Relaxed point defects in GeAl2Te2 (P-3m1)

Each is one defect in a periodic cell, named by the atoms that it adds and removes. Nearby atoms may have rearranged, and its site needn't be the most stable one. Unless it was free, the lattice is the bulk crystal's, which may come from another functional.

One Te vacancy (Al28Ge14Te27), relaxed in r2SCAN+rVV10:
69
Lattice="8.1425 7.0516 0 -10.1782 3.5258 0 4.0713 7.0516 20.4793" pbc="T T T"
Ge -4.07 2.349 0.426
Ge 0 2.352 0.408
Ge -6.107 5.877 0.427
Ge -2.036 5.877 0.431
Ge 2.035 5.877 0.429
Ge 6.108 5.877 0.429
Ge 0 9.404 0.429
Al -0.001 2.351 2.856
Al -6.107 5.876 2.881
Al -2.035 5.878 2.885
Al 2.03 5.878 2.882
Al 6.106 5.878 2.884
Al 0.002 9.407 2.883
Al 4.074 9.398 2.88
Te -2.026 3.519 4.13
Te 2.024 3.521 4.128
Te 4.067 7.049 4.139
Te -4.073 7.053 4.14
Te -0.002 7.058 4.139
Te -2.036 10.591 4.131
Te 2.042 10.577 4.137
Te -2.003 5.736 7.719
Te 1.946 5.775 7.729
Te -6.244 5.916 7.719
Te 4.204 9.374 7.729
Te -3.967 9.498 7.718
Te -0.042 9.53 7.728
Al 1.644 3.32 8.933
Al 4.056 6.983 8.932
Al -4.071 7.051 8.895
Al -0.05 7.099 8.932
Al 6.482 10.339 8.932
Al 2.102 10.596 8.933
Al -2.018 11.019 8.932
Al -4.072 7.051 11.428
Al 4.064 7.047 11.478
Al -0.001 7.059 11.478
Al 6.197 10.52 11.486
Al 2.042 10.574 11.478
Al -2.032 10.684 11.486
Al -0.095 14.053 11.486
Te -6.146 8.181 12.666
Te -2.056 8.282 12.666
Te 4.13 11.742 12.665
Te 2.035 8.227 12.757
Te 6.082 8.207 12.814
Te 0.028 11.742 12.814
Te 8.137 11.783 12.814
Te 4.071 7.047 16.376
Te -0.005 7.052 16.375
Te -2.031 10.576 16.377
Te 2.04 10.578 16.377
Te 6.107 10.578 16.38
Te 0.001 14.104 16.383
Te 4.071 14.106 16.365
Al -2.039 8.226 17.634
Al 2.034 8.224 17.628
Al -4.069 11.75 17.629
Al 0.003 11.752 17.636
Al 4.072 11.76 17.63
Al 8.142 11.755 17.636
Al 2.039 15.277 17.635
Ge 2.034 8.224 20.08
Ge -4.069 11.752 20.081
Ge 0.001 11.753 20.089
Ge 4.071 11.758 20.082
Ge 8.143 11.754 20.089
Ge 2.037 15.278 20.089
Ge 6.105 15.279 20.088
